Relaxed surfaces of Ni2GeZn (Fm-3m)

Miller indices refer to the conventional cell with roughly a = 5.7 Å. A slab's termination, or an adsorbate's site, needn't be the most stable one. Unless it was free, the lattice is the bulk crystal's, which may come from another functional.

A (110) slab (7 Ge, 14 Ni and 7 Zn atoms), relaxed in r2SCAN:
28
Lattice="4.0562 0 0 0 5.7363 0 0 0 26.1485" pbc="T T F"
Zn 0 2.868 6.8
Ge 0 0 6.906
Ni 2.028 1.371 7.115
Ni 2.028 4.365 7.115
Ni 0 1.436 9.034
Ge 2.028 2.868 8.96
Ni 0 4.3 9.034
Zn 2.028 0 9.077
Ni 2.028 1.456 11.043
Zn 0 2.868 11.05
Ni 2.028 4.28 11.043
Ge 0 0 11.052
Zn 2.028 0 13.074
Ni 0 1.424 13.074
Ge 2.028 2.868 13.074
Ni 0 4.313 13.074
Ge 0 0 15.096
Ni 2.028 1.456 15.105
Zn 0 2.868 15.099
Ni 2.028 4.28 15.105
Zn 2.028 0 17.072
Ni 0 1.436 17.115
Ni 0 4.3 17.115
Ge 2.028 2.868 17.188
Ni 2.028 1.371 19.033
Ni 2.028 4.365 19.033
Ge 0 0 19.242
Zn 0 2.868 19.349

A (331) slab (16 Ge, 32 Ni and 16 Zn atoms), relaxed in r2SCAN with the first 26 atoms held:
64
Lattice="8.1124 0 0 2.0281 8.8402 0 0 0 24.508" pbc="T T F"
Ge 4.056 6.514 10.28
Ge 8.112 6.514 10.28
Ni 2.028 5.118 10.609
Ni 6.084 5.118 10.609
Zn 4.056 3.722 10.938
Zn 8.112 3.722 10.938
Ni 2.028 2.326 11.267
Ni 6.084 2.326 11.267
Ge 4.056 0.931 11.596
Ge 8.112 0.931 11.596
Ni 4.056 8.375 11.925
Ni 8.112 8.375 11.925
Zn 2.028 6.979 12.254
Zn 6.084 6.979 12.254
Ni 4.056 5.583 12.583
Ni 8.112 5.583 12.583
Ge 2.028 4.187 12.912
Ge 6.084 4.187 12.912
Ni 4.056 2.792 13.241
Ni 8.112 2.792 13.241
Zn 2.028 1.396 13.57
Zn 6.084 1.396 13.57
Ni 0 0 13.899
Ni 4.056 0 13.899
Ge 4.056 7.444 14.228
Ge 8.112 7.444 14.228
Zn 4.055 2.761 7.135
Ni 2.117 1.25 7.571
Ni 5.985 1.238 7.572
Ge 6.079 8.726 7.578
Ge 8.106 0.029 7.658
Zn 2.034 6.042 8.018
Zn 6.069 6.041 8.035
Ni 4.038 7.52 8.127
Ni 8.12 7.501 8.124
Ge 1.992 3.373 8.728
Ge 6.11 3.364 8.743
Ni 4.051 4.723 8.683
Ni 8.106 4.784 8.733
Ni 8.109 2.093 9.009
Ni 4.054 1.807 9.388
Zn 1.928 0.493 9.73
Zn 6.178 0.488 9.732
Ni 2.027 7.792 9.961
Ni 6.078 7.923 9.975
Ni 2.034 6.035 14.533
Ni 6.085 6.166 14.547
Zn 4.157 4.625 14.778
Zn 8.018 4.63 14.776
Ni 2.031 3.311 15.12
Ni 6.088 3.025 15.499
Ni 6.091 0.334 15.775
Ni 2.033 0.395 15.825
Ge 4.092 1.745 15.78
Ge 8.087 1.754 15.765
Ni 4.074 6.438 16.381
Ni 8.105 6.458 16.384
Zn 2.044 7.918 16.473
Zn 6.078 7.916 16.49
Ge 6.09 5.089 16.85
Ni 3.967 3.868 16.937
Ni 8.211 3.88 16.936
Ge 2.033 5.233 16.93
Zn 2.029 2.357 17.373

A (211) slab (9 Ge, 18 Ni and 9 Zn atoms), relaxed in r2SCAN:
36
Lattice="4.0562 0 0 0 9.9356 0 0 0 23.3473" pbc="T T F"
Zn 0 4.91 6.934
Ge 0 9.911 7.03
Ni 0 2.491 7.224
Ni 0 7.512 7.291
Zn 2.028 1.51 7.912
Ge 2.028 6.506 7.911
Ni 2.028 4.03 8.123
Ni 2.028 8.963 8.195
Ge 0 3.299 9.349
Ni 0 5.821 9.317
Ni 0 0.827 9.367
Zn 0 8.304 9.47
Zn 2.028 4.951 10.42
Ni 2.028 2.431 10.466
Ge 2.028 9.909 10.498
Ni 2.028 7.409 10.57
Ni 0 4.126 11.595
Zn 0 1.656 11.674
Ge 0 6.624 11.674
Ni 0 9.121 11.752
Ge 2.028 3.338 12.849
Ni 2.028 5.839 12.778
Ni 2.028 0.881 12.881
Zn 2.028 8.296 12.927
Zn 0 4.943 13.877
Ge 0 0.012 13.999
Ni 0 2.485 13.98
Ni 0 7.427 14.03
Ni 2.028 4.285 15.152
Ni 2.028 9.217 15.225
Zn 2.028 1.802 15.435
Ge 2.028 6.741 15.436
Ni 0 0.821 16.124
Ni 0 5.735 16.056
Ge 0 3.336 16.317
Zn 0 8.338 16.414
